Relaxed surfaces of PtS (P42/m)

Miller indices refer to the conventional cell with roughly a = 6.5 Å, c = 6.6 Å. A slab's termination, or an adsorbate's site, needn't be the most stable one. Unless it was free, the lattice is the bulk crystal's, which may come from another functional.

A (121) slab with H added as an adsorbate (HPt24S24), relaxed in RPBE with the first 27 atoms held:
49
Lattice="9.3563 0 0 0.2255 11.4107 0 0 0 21.8157" pbc="T T F"
S 5.166 8.237 5.926
S 9.087 2.76 6.114
S 2.648 10.404 6.407
Pt 1.164 0.98 6.58
Pt 3.689 6.706 6.755
S 7.026 5.343 6.883
Pt 7.241 7.71 6.893
Pt 5.009 10.355 6.914
Pt 7.056 2.052 6.984
Pt 9.352 4.915 7.077
S 7.371 10.056 7.071
S 2.319 4.85 7.443
Pt 1.521 8.695 7.517
S 5.08 1.125 7.846
Pt 3.539 2.874 7.768
S 9.195 7.085 8.013
S 0.371 0.6 8.669
S 4.521 6.578 8.862
Pt 6.087 4.848 9.043
S 7.281 2.826 9.103
Pt 8.342 10.394 9.214
S 2.455 9.15 9.535
Pt 0.207 2.751 9.641
Pt 2.395 0.045 9.658
Pt 2.508 5.75 9.658
Pt 4.809 8.75 9.674
S 2.561 2.351 9.781
Pt 6.028 1.105 10.102
S 7.098 8.677 10.219
Pt 8.321 6.674 10.297
S 0.505 4.918 10.467
S 4.648 10.9 10.635
S 5.189 4.42 11.305
S 9.269 10.374 11.477
Pt 1.404 8.554 11.585
Pt 3.504 2.809 11.819
S 2.707 6.604 11.891
S 7.004 1.449 12.248
Pt 5.037 6.583 12.257
Pt 7.306 9.457 12.346
Pt 9.364 1.14 12.413
Pt 7.141 3.792 12.427
H 2.555 9.513 12.389
S 7.365 6.159 12.45
Pt 1.355 4.757 12.575
Pt 3.906 10.554 12.802
S 2.37 1.119 12.937
S 5.313 8.721 13.264
S 9.209 3.254 13.401

A (121) slab with H added as an adsorbate (HPt24S24, net moment 0.5 μB), relaxed in RPBE with the first 27 atoms held:
49
Lattice="9.3563 0 0 0.2255 11.4107 0 0 0 21.8157" pbc="T T F"
S 5.166 8.237 5.926
S 9.087 2.76 6.114
S 2.648 10.404 6.407
Pt 1.164 0.98 6.58
Pt 3.689 6.706 6.755
S 7.026 5.343 6.883
Pt 7.241 7.71 6.893
Pt 5.009 10.355 6.914
Pt 7.056 2.052 6.984
Pt 9.352 4.915 7.077
S 7.371 10.056 7.071
S 2.319 4.85 7.443
Pt 1.521 8.695 7.517
S 5.08 1.125 7.846
Pt 3.539 2.874 7.768
S 9.195 7.085 8.013
S 0.371 0.6 8.669
S 4.521 6.578 8.862
Pt 6.087 4.848 9.043
S 7.281 2.826 9.103
Pt 8.342 10.394 9.214
S 2.455 9.15 9.535
Pt 0.207 2.751 9.641
Pt 2.395 0.045 9.658
Pt 2.508 5.75 9.658
Pt 4.809 8.75 9.674
S 2.561 2.351 9.781
Pt 6.027 1.104 10.103
S 7.084 8.677 10.221
Pt 8.287 6.652 10.284
S 0.5 4.919 10.468
S 4.641 10.899 10.641
S 5.169 4.4 11.305
S 9.261 10.375 11.515
Pt 1.487 8.639 11.73
Pt 3.482 2.787 11.81
S 2.696 6.623 11.884
S 6.978 1.448 12.254
Pt 5.015 6.567 12.251
Pt 7.236 9.498 12.324
Pt 9.332 1.149 12.414
Pt 7.122 3.792 12.428
S 7.346 6.154 12.441
Pt 1.333 4.777 12.582
Pt 3.753 10.463 12.698
S 2.321 1.072 12.881
H 1.065 8.495 13.236
S 5.229 8.727 13.184
S 9.193 3.265 13.404

A (121) slab with H added as an adsorbate (HPt24S24, net moment 0.4 μB), relaxed in RPBE with the first 27 atoms held:
49
Lattice="9.3563 0 0 0.2255 11.4107 0 0 0 21.8157" pbc="T T F"
S 5.166 8.237 5.926
S 9.087 2.76 6.114
S 2.648 10.404 6.407
Pt 1.164 0.98 6.58
Pt 3.689 6.706 6.755
S 7.026 5.343 6.883
Pt 7.241 7.71 6.893
Pt 5.009 10.355 6.914
Pt 7.056 2.052 6.984
Pt 9.352 4.915 7.077
S 7.371 10.056 7.071
S 2.319 4.85 7.443
Pt 1.521 8.695 7.517
S 5.08 1.125 7.846
Pt 3.539 2.874 7.768
S 9.195 7.085 8.013
S 0.371 0.6 8.669
S 4.521 6.578 8.862
Pt 6.087 4.848 9.043
S 7.281 2.826 9.103
Pt 8.342 10.394 9.214
S 2.455 9.15 9.535
Pt 0.207 2.751 9.641
Pt 2.395 0.045 9.658
Pt 2.508 5.75 9.658
Pt 4.809 8.75 9.674
S 2.561 2.351 9.781
Pt 6.022 1.108 10.099
S 7.096 8.666 10.205
Pt 8.293 6.651 10.271
S 0.499 4.921 10.457
S 4.654 10.896 10.647
S 5.192 4.421 11.294
S 9.282 10.375 11.47
Pt 1.493 8.645 11.574
Pt 3.566 2.849 11.837
S 2.699 6.652 11.875
Pt 5.027 6.574 12.243
S 6.974 1.447 12.258
Pt 7.323 9.436 12.337
Pt 9.31 1.15 12.392
Pt 7.12 3.791 12.434
S 7.359 6.157 12.435
Pt 1.341 4.789 12.567
S 2.338 1.047 12.829
Pt 3.882 10.427 12.759
S 5.304 8.703 13.211
S 9.203 3.27 13.4
H 2.389 1.412 14.14

A (121) slab with H added as an adsorbate (HPt24S24, net moment 0.3 μB), relaxed in RPBE with the first 27 atoms held:
49
Lattice="9.3563 0 0 0.2255 11.4107 0 0 0 21.8157" pbc="T T F"
S 5.166 8.237 5.926
S 9.087 2.76 6.114
S 2.648 10.404 6.407
Pt 1.164 0.98 6.58
Pt 3.689 6.706 6.755
S 7.026 5.343 6.883
Pt 7.241 7.71 6.893
Pt 5.009 10.355 6.914
Pt 7.056 2.052 6.984
Pt 9.352 4.915 7.077
S 7.371 10.056 7.071
S 2.319 4.85 7.443
Pt 1.521 8.695 7.517
S 5.08 1.125 7.846
Pt 3.539 2.874 7.768
S 9.195 7.085 8.013
S 0.371 0.6 8.669
S 4.521 6.578 8.862
Pt 6.087 4.848 9.043
S 7.281 2.826 9.103
Pt 8.342 10.394 9.214
S 2.455 9.15 9.535
Pt 0.207 2.751 9.641
Pt 2.395 0.045 9.658
Pt 2.508 5.75 9.658
Pt 4.809 8.75 9.674
S 2.561 2.351 9.781
Pt 5.998 1.096 10.06
S 7.095 8.673 10.2
Pt 8.294 6.654 10.274
S 0.5 4.924 10.463
S 4.635 10.891 10.641
S 5.176 4.42 11.325
S 9.31 10.353 11.494
Pt 1.513 8.632 11.575
Pt 3.478 2.814 11.851
S 2.719 6.652 11.876
S 7.06 1.517 12.145
Pt 5.036 6.589 12.257
Pt 7.33 9.408 12.339
S 7.368 6.176 12.45
Pt 0.038 1.119 12.465
Pt 7.146 3.83 12.45
Pt 1.365 4.794 12.565
Pt 3.846 10.514 12.736
S 2.367 1.084 12.946
H 6.323 0.883 13.108
S 5.295 8.743 13.223
S 9.245 3.281 13.423

A (121) slab with OH added as an adsorbate (HOPt24S24, net moment 0.8 μB), relaxed in RPBE with the first 27 atoms held:
50
Lattice="9.3563 0 0 0.2255 11.4107 0 0 0 21.8157" pbc="T T F"
S 5.166 8.237 5.926
S 9.087 2.76 6.114
S 2.648 10.404 6.407
Pt 1.164 0.98 6.58
Pt 3.689 6.706 6.755
S 7.026 5.343 6.883
Pt 7.241 7.71 6.893
Pt 5.009 10.355 6.914
Pt 7.056 2.052 6.984
Pt 9.352 4.915 7.077
S 7.371 10.056 7.071
S 2.319 4.85 7.443
Pt 1.521 8.695 7.517
S 5.08 1.125 7.846
Pt 3.539 2.874 7.768
S 9.195 7.085 8.013
S 0.371 0.6 8.669
S 4.521 6.578 8.862
Pt 6.087 4.848 9.043
S 7.281 2.826 9.103
Pt 8.342 10.394 9.214
S 2.455 9.15 9.535
Pt 0.207 2.751 9.641
Pt 2.395 0.045 9.658
Pt 2.508 5.75 9.658
Pt 4.809 8.75 9.674
S 2.561 2.351 9.781
Pt 6.026 1.109 10.095
S 7.085 8.684 10.21
Pt 8.284 6.676 10.268
S 0.476 4.95 10.51
S 4.647 10.902 10.634
S 5.19 4.441 11.296
Pt 1.472 8.615 11.537
S 9.28 10.36 11.458
Pt 3.39 2.921 11.838
S 2.728 6.652 11.859
S 6.974 1.459 12.245
Pt 5.045 6.607 12.223
Pt 7.311 9.452 12.331
Pt 9.336 1.115 12.371
Pt 7.166 3.807 12.393
S 7.373 6.174 12.424
Pt 1.46 4.699 12.551
Pt 3.837 10.522 12.704
S 2.3 1.047 12.913
S 5.283 8.756 13.216
S 9.205 3.235 13.373
O 3.153 3.957 13.761
H 2.826 3.272 14.376

A (121) slab with OH added as an adsorbate (HOPt24S24, net moment 0.1 μB), relaxed in RPBE with the first 27 atoms held:
50
Lattice="9.3563 0 0 0.2255 11.4107 0 0 0 21.8157" pbc="T T F"
S 5.166 8.237 5.926
S 9.087 2.76 6.114
S 2.648 10.404 6.407
Pt 1.164 0.98 6.58
Pt 3.689 6.706 6.755
S 7.026 5.343 6.883
Pt 7.241 7.71 6.893
Pt 5.009 10.355 6.914
Pt 7.056 2.052 6.984
Pt 9.352 4.915 7.077
S 7.371 10.056 7.071
S 2.319 4.85 7.443
Pt 1.521 8.695 7.517
S 5.08 1.125 7.846
Pt 3.539 2.874 7.768
S 9.195 7.085 8.013
S 0.371 0.6 8.669
S 4.521 6.578 8.862
Pt 6.087 4.848 9.043
S 7.281 2.826 9.103
Pt 8.342 10.394 9.214
S 2.455 9.15 9.535
Pt 0.207 2.751 9.641
Pt 2.395 0.045 9.658
Pt 2.508 5.75 9.658
Pt 4.809 8.75 9.674
S 2.561 2.351 9.781
Pt 6.03 1.107 10.1
S 7.087 8.678 10.22
Pt 8.276 6.643 10.266
S 0.497 4.924 10.459
S 4.649 10.902 10.649
S 5.184 4.408 11.303
S 9.288 10.403 11.459
Pt 1.573 8.697 11.634
Pt 3.499 2.797 11.8
S 2.73 6.641 11.855
S 6.996 1.451 12.249
Pt 5.041 6.582 12.239
Pt 7.301 9.486 12.315
Pt 9.357 1.165 12.387
Pt 7.14 3.797 12.422
S 7.366 6.156 12.43
Pt 1.348 4.794 12.568
Pt 3.812 10.49 12.715
S 2.345 1.087 12.874
S 5.288 8.742 13.19
S 9.215 3.279 13.39
O 1.108 8.71 13.597
H 1.422 7.875 13.989
